Relaxed structures from a DFT study of one Au atom on free-standing monolayer 1H-MoS2 with a 21.8° tilt boundary of pentagons and heptagons, with S-S bonds

They can include metastable forms and reference structures, such as a clean host or a free molecule. Learned potentials proposed many of the starting structures, and made any amorphous part.

A slab (AuMo40S80, net moment 1 μB), relaxed in r2SCAN+rVV10:
121
Lattice="16.932 0 0 0 20.971 0 0 0 17" pbc="T T F"
S 6.632 1.05 6.14
S 15.102 1.048 6.148
S 6.63 19.919 6.141
S 15.1 19.92 6.148
S 3.718 0 6.199
S 12.184 0 6.196
S 4.188 3.073 6.197
S 12.66 3.064 6.182
S 7.262 4.032 6.214
S 15.727 4.033 6.231
S 1.792 5.021 6.238
S 10.254 5.022 6.213
S 4.797 6.075 6.236
S 13.264 6.075 6.23
S 7.909 7.187 6.239
S 2.352 8.207 6.203
S 10.818 8.21 6.188
S 5.446 9.046 6.159
S 13.917 9.044 6.162
S 5.446 11.924 6.16
S 13.916 11.927 6.162
S 2.352 12.763 6.203
S 10.817 12.76 6.188
S 7.908 13.783 6.239
S 4.796 14.895 6.237
S 13.263 14.895 6.23
S 10.252 15.949 6.213
S 1.791 15.95 6.238
S 7.26 16.937 6.215
S 15.726 16.935 6.231
S 4.186 17.897 6.197
S 12.658 17.905 6.182
S 1.23 1.796 6.313
S 9.689 1.781 6.258
S 16.38 7.182 6.254
S 8.391 10.485 6.257
S 16.859 10.485 6.268
S 16.379 13.788 6.255
S 1.228 19.176 6.315
S 9.687 19.19 6.258
Mo 1.995 0.001 7.788
Mo 10.434 0.001 7.769
Mo 4.811 1.42 7.781
Mo 13.269 1.418 7.777
Mo 7.896 2.305 7.77
Mo 16.335 2.312 7.797
Mo 2.428 3.314 7.809
Mo 10.873 3.289 7.771
Mo 5.432 4.376 7.782
Mo 13.884 4.375 7.781
Mo 0.012 5.415 7.792
Mo 8.479 5.416 7.77
Mo 2.968 6.416 7.789
Mo 11.431 6.414 7.771
Mo 6.08 7.397 7.775
Mo 14.542 7.395 7.778
Mo 0.595 8.673 7.783
Mo 9.063 8.672 7.769
Mo 3.747 9.326 7.777
Mo 12.206 9.328 7.77
Mo 6.485 10.485 7.772
Mo 14.949 10.485 7.777
Mo 3.747 11.645 7.778
Mo 12.205 11.642 7.77
Mo 0.595 12.297 7.783
Mo 9.062 12.298 7.77
Mo 6.079 13.573 7.775
Mo 14.541 13.575 7.779
Mo 2.967 14.554 7.79
Mo 11.429 14.556 7.771
Mo 0.011 15.555 7.793
Mo 8.478 15.554 7.77
Mo 5.431 16.594 7.783
Mo 13.883 16.595 7.781
Mo 2.426 17.657 7.81
Mo 10.872 17.682 7.771
Mo 7.894 18.663 7.77
Mo 16.333 18.656 7.798
Mo 4.81 19.55 7.781
Mo 13.268 19.552 7.777
S 12.173 0 9.35
S 1.199 1.804 9.31
S 9.689 1.781 9.28
S 7.274 4.031 9.331
S 15.711 4.043 9.348
S 10.252 5.022 9.327
S 4.809 6.081 9.327
S 13.255 6.079 9.323
S 7.914 7.187 9.303
S 16.372 7.192 9.316
S 8.394 10.485 9.282
S 16.853 10.485 9.294
S 7.913 13.783 9.303
S 16.372 13.778 9.316
S 4.808 14.889 9.328
S 13.254 14.891 9.323
S 10.251 15.948 9.327
S 7.273 16.939 9.332
S 15.71 16.925 9.35
S 1.197 19.168 9.309
S 9.687 19.19 9.28
S 3.745 0 9.363
S 6.645 1.051 9.406
S 15.084 1.054 9.423
S 4.219 3.073 9.382
S 12.649 3.066 9.368
S 1.791 5.044 9.355
S 2.355 8.221 9.363
S 10.816 8.211 9.351
S 5.452 9.048 9.389
S 13.908 9.046 9.388
S 5.452 11.922 9.389
S 13.908 11.924 9.388
S 2.354 12.749 9.363
S 10.815 12.758 9.351
S 1.79 15.927 9.355
S 4.217 17.898 9.383
S 12.647 17.904 9.369
S 6.643 19.918 9.406
S 15.081 19.914 9.423
Au 0.89 0 10.86

A slab (AuMo40S80, net moment 1 μB), relaxed in r2SCAN+rVV10:
121
Lattice="16.932 0 0 0 20.971 0 0 0 17" pbc="T T F"
S 15.147 1.006 5.907
S 6.663 1.054 5.906
S 12.692 3.05 5.947
S 13.926 9.035 5.923
S 5.461 9.052 5.922
S 5.446 11.931 5.922
S 13.906 11.915 5.923
S 4.179 17.92 5.941
S 12.628 17.893 5.945
S 6.626 19.923 5.912
S 15.056 19.88 5.885
S 3.74 0.036 5.956
S 12.188 0.001 5.962
S 9.714 1.79 6.025
S 1.276 1.852 6.012
S 4.231 3.086 5.952
S 7.293 4.033 5.981
S 15.762 4.004 5.99
S 1.814 5.046 5.977
S 10.281 5.016 5.98
S 4.824 6.085 5.991
S 13.29 6.06 5.99
S 7.931 7.188 6.005
S 16.392 7.179 6.005
S 2.366 8.219 5.956
S 10.834 8.202 5.955
S 8.396 10.486 6.025
S 16.86 10.48 6.024
S 2.348 12.764 5.958
S 10.806 12.753 5.956
S 7.899 13.788 6.006
S 16.366 13.773 6.008
S 4.785 14.904 5.995
S 13.235 14.877 5.991
S 10.233 15.948 5.983
S 1.772 15.952 5.973
S 7.247 16.942 5.98
S 15.682 16.891 5.957
S 9.675 19.201 6.032
S 1.178 19.251 6.086
Mo 10.442 0.015 7.539
Mo 2.008 0.139 7.541
Mo 4.843 1.431 7.543
Mo 13.309 1.4 7.537
Mo 7.923 2.305 7.54
Mo 16.413 2.266 7.538
Mo 2.442 3.333 7.544
Mo 10.905 3.285 7.538
Mo 5.459 4.388 7.54
Mo 13.92 4.357 7.537
Mo 0.037 5.413 7.538
Mo 8.505 5.417 7.538
Mo 2.991 6.426 7.538
Mo 11.459 6.404 7.537
Mo 6.098 7.405 7.537
Mo 14.561 7.386 7.536
Mo 0.605 8.671 7.537
Mo 9.079 8.671 7.536
Mo 3.756 9.333 7.536
Mo 12.218 9.318 7.536
Mo 6.489 10.493 7.536
Mo 14.952 10.48 7.537
Mo 12.2 11.633 7.536
Mo 3.744 11.651 7.536
Mo 0.593 12.292 7.537
Mo 9.053 12.3 7.537
Mo 6.068 13.582 7.538
Mo 14.529 13.566 7.537
Mo 11.409 14.548 7.539
Mo 2.949 14.564 7.538
Mo 16.928 15.55 7.536
Mo 8.46 15.557 7.539
Mo 5.41 16.611 7.54
Mo 13.856 16.575 7.539
Mo 2.409 17.672 7.529
Mo 10.853 17.681 7.54
Mo 16.263 18.59 7.525
Mo 7.88 18.662 7.541
Mo 13.253 19.537 7.538
Mo 4.795 19.565 7.543
S 1.18 19.247 8.9
S 8.396 10.485 9.049
S 16.859 10.48 9.05
S 9.676 19.202 9.048
S 3.741 0.039 9.127
S 12.189 0.002 9.114
S 9.716 1.792 9.053
S 1.272 1.855 9.066
S 4.234 3.09 9.132
S 12.693 3.05 9.127
S 7.295 4.035 9.097
S 15.761 4.005 9.086
S 10.282 5.018 9.095
S 1.812 5.052 9.102
S 4.824 6.088 9.085
S 13.29 6.06 9.083
S 7.931 7.189 9.069
S 16.391 7.181 9.07
S 2.366 8.222 9.118
S 10.834 8.202 9.118
S 13.925 9.035 9.149
S 2.348 12.761 9.117
S 10.806 12.75 9.119
S 7.899 13.786 9.07
S 16.367 13.774 9.066
S 4.786 14.902 9.081
S 13.235 14.875 9.085
S 10.233 15.946 9.096
S 1.773 15.957 9.091
S 7.248 16.941 9.1
S 15.688 16.896 9.107
S 4.173 17.915 9.13
S 12.629 17.893 9.133
S 15.146 1.007 9.168
S 6.667 1.054 9.176
S 5.461 9.053 9.151
S 5.445 11.93 9.151
S 13.905 11.914 9.15
S 6.628 19.923 9.171
S 15.065 19.88 9.175
Au 1.192 19.099 11.115

A slab (AuMo40S80, net moment 1 μB), relaxed in r2SCAN+rVV10:
121
Lattice="16.932 0 0 0 20.971 0 0 0 17" pbc="T T F"
S 6.588 1.036 6.02
S 15.062 1.036 6.03
S 6.588 19.933 6.024
S 15.063 19.931 6.033
S 4.184 3.058 6.096
S 12.651 3.06 6.09
S 7.265 3.985 6.141
S 15.731 3.983 6.149
S 1.791 5.011 6.132
S 10.255 5.013 6.123
S 4.809 6.063 6.145
S 13.277 6.063 6.144
S 2.364 8.197 6.118
S 10.831 8.198 6.114
S 5.459 9.044 6.079
S 13.927 9.044 6.081
S 5.459 11.93 6.083
S 13.927 11.93 6.085
S 2.365 12.775 6.124
S 10.831 12.774 6.12
S 1.791 15.959 6.141
S 10.255 15.957 6.132
S 7.265 16.984 6.15
S 4.185 17.91 6.103
S 12.651 17.908 6.097
S 3.661 20.969 6.139
S 12.132 20.969 6.122
S 1.209 1.798 6.181
S 9.672 1.797 6.154
S 7.918 7.168 6.155
S 16.386 7.164 6.161
S 8.406 10.487 6.185
S 16.874 10.487 6.189
S 7.918 13.804 6.162
S 16.386 13.808 6.168
S 4.81 14.909 6.154
S 13.277 14.909 6.153
S 15.732 16.986 6.158
S 1.209 19.169 6.185
S 9.672 19.171 6.158
Mo 1.892 0 7.705
Mo 10.354 -0.001 7.684
Mo 4.787 1.414 7.693
Mo 13.247 1.412 7.684
Mo 7.913 2.235 7.685
Mo 16.374 2.237 7.704
Mo 2.405 3.286 7.693
Mo 10.864 3.279 7.683
Mo 5.426 4.352 7.688
Mo 13.886 4.351 7.689
Mo 0.018 5.387 7.694
Mo 8.484 5.388 7.685
Mo 2.976 6.391 7.693
Mo 11.441 6.389 7.687
Mo 6.089 7.382 7.689
Mo 14.554 7.381 7.691
Mo 0.603 8.657 7.694
Mo 9.069 8.657 7.689
Mo 3.758 9.32 7.693
Mo 12.224 9.319 7.691
Mo 6.497 10.485 7.693
Mo 14.963 10.485 7.695
Mo 3.759 11.651 7.697
Mo 12.225 11.651 7.695
Mo 0.604 12.313 7.699
Mo 9.069 12.313 7.694
Mo 6.09 13.589 7.696
Mo 14.555 13.59 7.699
Mo 2.977 14.579 7.701
Mo 11.441 14.581 7.695
Mo 0.019 15.584 7.703
Mo 8.484 15.582 7.694
Mo 5.426 16.619 7.697
Mo 13.887 16.62 7.698
Mo 2.405 17.684 7.7
Mo 10.864 17.692 7.69
Mo 7.914 18.736 7.69
Mo 16.375 18.733 7.71
Mo 4.787 19.557 7.697
Mo 13.247 19.559 7.688
S 12.129 0.002 9.247
S 9.674 1.797 9.213
S 7.269 3.984 9.23
S 15.725 3.991 9.24
S 10.255 5.01 9.246
S 4.813 6.062 9.234
S 13.273 6.061 9.233
S 7.919 7.164 9.22
S 16.384 7.165 9.225
S 8.407 10.483 9.2
S 16.872 10.483 9.204
S 7.92 13.805 9.228
S 16.384 13.803 9.233
S 4.814 14.908 9.243
S 13.273 14.909 9.241
S 7.27 16.988 9.238
S 15.726 16.981 9.248
S 9.674 19.176 9.217
S 3.676 0.002 9.261
S 1.19 1.798 9.251
S 4.191 3.062 9.287
S 12.645 3.057 9.279
S 1.79 5.016 9.256
S 2.365 8.197 9.268
S 10.83 8.195 9.264
S 5.46 9.04 9.304
S 13.924 9.04 9.304
S 5.461 11.927 9.308
S 13.925 11.927 9.309
S 2.366 12.771 9.274
S 10.83 12.774 9.27
S 1.791 15.955 9.265
S 10.255 15.961 9.254
S 4.191 17.911 9.294
S 12.646 17.916 9.286
S 1.19 19.175 9.256
S 6.596 1.039 9.357
S 15.046 1.038 9.366
S 6.597 19.936 9.36
S 15.046 19.935 9.37
Au 0.726 0.007 10.98

A slab (AuMo40S80, net moment 1 μB), relaxed in r2SCAN+rVV10:
121
Lattice="16.932 0 0 0 20.971 0 0 0 17" pbc="T T F"
S 5.461 9.03 6.639
S 13.905 9.036 6.637
S 5.46 11.941 6.64
S 13.905 11.935 6.637
S 2.36 8.188 6.681
S 10.806 8.189 6.685
S 8.397 10.486 6.741
S 16.855 10.486 6.727
S 2.359 12.783 6.682
S 10.805 12.782 6.686
S 6.634 1.044 6.817
S 4.19 3.029 6.847
S 7.275 3.993 6.819
S 1.801 4.997 6.817
S 10.261 4.992 6.798
S 4.811 6.036 6.778
S 13.26 6.054 6.784
S 7.914 7.158 6.758
S 16.377 7.191 6.756
S 7.913 13.813 6.76
S 16.377 13.78 6.758
S 4.81 14.934 6.78
S 13.259 14.917 6.787
S 1.8 15.973 6.819
S 10.26 15.98 6.8
S 7.274 16.976 6.821
S 4.188 17.94 6.849
S 6.632 19.923 6.817
S 3.713 -0.001 6.918
S 9.723 1.749 6.937
S 12.689 3.033 6.876
S 15.731 4.038 6.884
S 15.73 16.932 6.886
S 12.688 17.938 6.877
S 9.721 19.223 6.939
S 12.248 0 6.965
S 15.13 1.068 7.008
S 15.129 19.901 7.009
S 1.202 1.767 7.091
S 1.201 19.204 7.093
Mo 3.743 9.335 8.24
Mo 12.192 9.336 8.245
Mo 6.488 10.485 8.247
Mo 14.943 10.485 8.241
Mo 3.742 11.635 8.241
Mo 12.192 11.635 8.246
Mo 8.477 5.426 8.337
Mo 2.982 6.442 8.317
Mo 11.423 6.442 8.316
Mo 6.086 7.404 8.283
Mo 14.539 7.429 8.286
Mo 0.602 8.698 8.257
Mo 9.056 8.675 8.267
Mo 0.602 12.273 8.258
Mo 9.055 12.295 8.268
Mo 14.538 13.542 8.288
Mo 6.085 13.566 8.285
Mo 2.982 14.529 8.319
Mo 11.422 14.529 8.318
Mo 8.476 15.544 8.34
Mo 7.917 2.311 8.423
Mo 10.876 3.315 8.415
Mo 5.445 4.377 8.377
Mo 13.889 4.44 8.414
Mo 0.025 5.497 8.355
Mo 0.024 15.474 8.357
Mo 13.888 16.531 8.416
Mo 5.444 16.593 8.379
Mo 10.875 17.657 8.417
Mo 7.915 18.657 8.425
Mo 10.472 0.002 8.49
Mo 4.827 1.417 8.475
Mo 2.44 3.338 8.454
Mo 2.439 17.633 8.456
Mo 4.826 19.553 8.476
Mo 2.081 0 8.601
Mo 13.263 1.459 8.562
Mo 16.326 2.477 8.597
Mo 16.326 18.493 8.599
Mo 13.262 19.512 8.563
Au 16.497 0 9.694
S 7.905 7.224 9.829
S 16.376 7.291 9.831
S 8.379 10.485 9.775
S 16.843 10.485 9.767
S 7.905 13.745 9.831
S 16.375 13.679 9.833
S 7.282 4.072 9.936
S 1.811 5.131 9.93
S 10.243 5.092 9.909
S 4.816 6.125 9.868
S 13.242 6.177 9.887
S 2.359 8.27 9.851
S 10.805 8.263 9.858
S 5.443 9.066 9.867
S 13.895 9.08 9.87
S 5.443 11.904 9.867
S 13.895 11.89 9.871
S 2.358 12.699 9.853
S 10.805 12.707 9.859
S 4.815 14.845 9.87
S 13.241 14.793 9.889
S 1.81 15.84 9.933
S 10.242 15.879 9.911
S 7.281 16.897 9.939
S 9.705 1.821 9.953
S 4.24 3.124 10.027
S 12.614 3.19 10.049
S 15.733 4.295 10.007
S 15.732 16.676 10.009
S 4.238 17.846 10.029
S 9.703 19.153 9.953
S 3.826 0 10.134
S 12.192 0.001 10.112
S 6.688 1.055 10.069
S 1.345 1.921 10.076
S 12.612 17.782 10.051
S 1.344 19.051 10.078
S 6.686 19.914 10.07
S 14.943 1.543 10.362
S 14.943 19.429 10.363

A slab (AuMo40S80, net moment 1 μB), relaxed in r2SCAN+rVV10:
121
Lattice="16.932 0 0 0 20.971 0 0 0 17" pbc="T T F"
S 15.097 1.516 6.846
S 15.096 19.455 6.846
S 3.627 0 6.925
S 12.297 0 6.945
S 6.583 1.05 6.881
S 4.19 3.089 6.905
S 12.617 3.163 6.921
S 7.268 4.02 6.94
S 15.74 4.32 6.937
S 10.23 5.034 6.939
S 1.828 5.108 6.93
S 13.235 6.16 6.947
S 2.396 8.247 6.913
S 10.812 8.225 6.915
S 5.479 9.05 6.881
S 13.906 9.07 6.879
S 5.479 11.92 6.881
S 13.906 11.901 6.879
S 2.396 12.723 6.913
S 10.812 12.746 6.915
S 13.235 14.811 6.946
S 1.827 15.862 6.93
S 10.229 15.937 6.939
S 15.74 16.65 6.936
S 7.267 16.95 6.94
S 12.616 17.807 6.921
S 4.189 17.881 6.905
S 6.582 19.919 6.881
S 9.689 1.753 6.992
S 1.228 1.908 6.997
S 4.835 6.084 6.953
S 7.921 7.189 6.961
S 16.403 7.31 6.952
S 8.404 10.485 6.982
S 16.864 10.485 6.974
S 16.403 13.66 6.952
S 7.921 13.781 6.961
S 4.834 14.886 6.953
S 1.228 19.063 6.997
S 9.687 19.219 6.992
Mo 1.882 0 8.5
Mo 10.509 0.001 8.5
Au 15.745 0 8.5
Mo 4.74 1.42 8.5
Mo 13.313 1.548 8.5
Mo 7.885 2.294 8.5
Mo 16.37 2.635 8.5
Mo 10.835 3.304 8.5
Mo 2.425 3.379 8.5
Mo 5.44 4.373 8.5
Mo 13.87 4.506 8.5
Mo 8.47 5.418 8.5
Mo 0.069 5.594 8.5
Mo 3.011 6.45 8.5
Mo 11.409 6.434 8.5
Mo 6.104 7.402 8.499
Mo 14.556 7.451 8.5
Mo 0.632 8.733 8.499
Mo 9.065 8.678 8.499
Mo 3.782 9.329 8.499
Mo 12.206 9.327 8.499
Mo 6.511 10.485 8.499
Mo 14.954 10.485 8.499
Mo 3.782 11.641 8.499
Mo 12.206 11.644 8.499
Mo 0.632 12.237 8.499
Mo 9.065 12.292 8.499
Mo 14.556 13.52 8.499
Mo 6.104 13.569 8.5
Mo 3.01 14.52 8.5
Mo 11.408 14.537 8.499
Mo 0.069 15.377 8.5
Mo 8.469 15.552 8.5
Mo 13.87 16.465 8.5
Mo 5.439 16.598 8.5
Mo 2.424 17.591 8.5
Mo 10.834 17.668 8.5
Mo 16.369 18.336 8.5
Mo 7.883 18.675 8.5
Mo 13.313 19.423 8.5
Mo 4.74 19.55 8.5
S 9.689 1.753 10.008
S 1.228 1.908 10.003
S 4.835 6.085 10.046
S 7.921 7.189 10.038
S 16.403 7.311 10.046
S 8.404 10.485 10.016
S 16.864 10.485 10.024
S 16.403 13.66 10.046
S 7.921 13.781 10.038
S 4.834 14.886 10.046
S 1.228 19.063 10.003
S 9.687 19.219 10.008
S 3.627 0 10.075
S 12.297 0 10.055
S 6.583 1.05 10.119
S 4.19 3.089 10.095
S 12.617 3.164 10.079
S 7.268 4.02 10.059
S 15.74 4.321 10.063
S 10.23 5.034 10.06
S 1.828 5.109 10.07
S 13.235 6.16 10.053
S 2.396 8.247 10.086
S 10.812 8.225 10.084
S 5.479 9.05 10.118
S 13.906 9.07 10.12
S 5.479 11.92 10.118
S 13.905 11.9 10.12
S 2.396 12.723 10.086
S 10.812 12.746 10.083
S 13.235 14.811 10.053
S 1.827 15.861 10.07
S 10.23 15.937 10.06
S 15.74 16.65 10.063
S 7.267 16.949 10.06
S 12.617 17.807 10.079
S 4.189 17.881 10.095
S 6.582 19.919 10.119
S 15.097 1.516 10.154
S 15.096 19.455 10.154
